Relaxed crystal structures

TcPd2 (Immm), relaxed in r2SCAN:
{"group": "Immm", "cell": {"a": 2.72, "b": 3.939, "c": 8.166}, "sites": [["Tc", "2a", 0, 0, 0], ["Pd", "4i", 0, 0, 0.3356]]}
